Relaxed crystal structures

LiAsF6 (R-3), relaxed in r2SCAN:
{"group": "R-3", "cell": {"a": 4.945, "c": 13.068}, "sites": [["Li", "3a", 0, 0, 0], ["As", "3b", 0, 0, 0.5], ["F", "18f", 0.0289, 0.4013, 0.2435]]}

LiSrAlF6 (P6322), relaxed in r2SCAN:
{"group": "P6_322", "cell": {"a": 5.039, "c": 10.366}, "sites": [["Sr", "2a", 0, 0, 0], ["Li", "2c", "1/3", "2/3", 0.25], ["Al", "2d", "2/3", "1/3", 0.25], ["F", "12i", 0.3848, 0.0284, 0.1497]]}

LiPbAlF6 (P6322), relaxed in r2SCAN:
{"group": "P6_322", "cell": {"a": 5.076, "c": 10.464}, "sites": [["Pb", "2a", 0, 0, 0], ["Li", "2c", "1/3", "2/3", 0.25], ["Al", "2d", "2/3", "1/3", 0.25], ["F", "12i", 0.3878, 0.0285, 0.1509]]}

KLi2AlF6 (P6322), relaxed in r2SCAN:
{"group": "P6_322", "cell": {"a": 4.961, "c": 12.226}, "sites": [["K", "2a", 0, 0, 0], ["Li", "2b", 0, 0, 0.25], ["Li", "2c", "1/3", "2/3", 0.25], ["Al", "2d", "2/3", "1/3", 0.25], ["F", "12i", 0.3609, 0.03, 0.1683]]}

KLi2AlF6 (Cmcm), relaxed in r2SCAN:
{"group": "Cmcm", "cell": {"a": 8.646, "b": 4.969, "c": 12.321}, "sites": [["K", "4c", 0, 0.6255, 0.25], ["Li", "8e", 0.3304, 0, 0], ["Al", "4a", 0, 0, 0], ["F", "8f", 0, 0.3047, 0.0807], ["F", "16h", 0.1507, 0.8469, 0.0812]]}

Li2InAlF6 (P63), relaxed in r2SCAN:
{"group": "P6_3", "cell": {"a": 5.004, "c": 13.495}, "sites": [["In", "2a", 0, 0, 0.02], ["Li", "2a", 0, 0, 0.2603], ["Li", "2b", "1/3", "2/3", 0.2307], ["Al", "2b", "1/3", "2/3", 0.725], ["F", "6c", 0.3581, 0.0341, 0.1491], ["F", "6c", 0.3442, 0.973, 0.7968]]}

KLi2AlF6 (P63/m), relaxed in r2SCAN:
{"group": "P6_3/m", "cell": {"a": 4.98, "c": 12.119}, "sites": [["K", "2c", "1/3", "2/3", 0.25], ["Li", "4f", "1/3", "2/3", 0.9856], ["Al", "2b", 0, 0, 0], ["F", "12i", 0.3007, -0.0058, 0.0823]]}
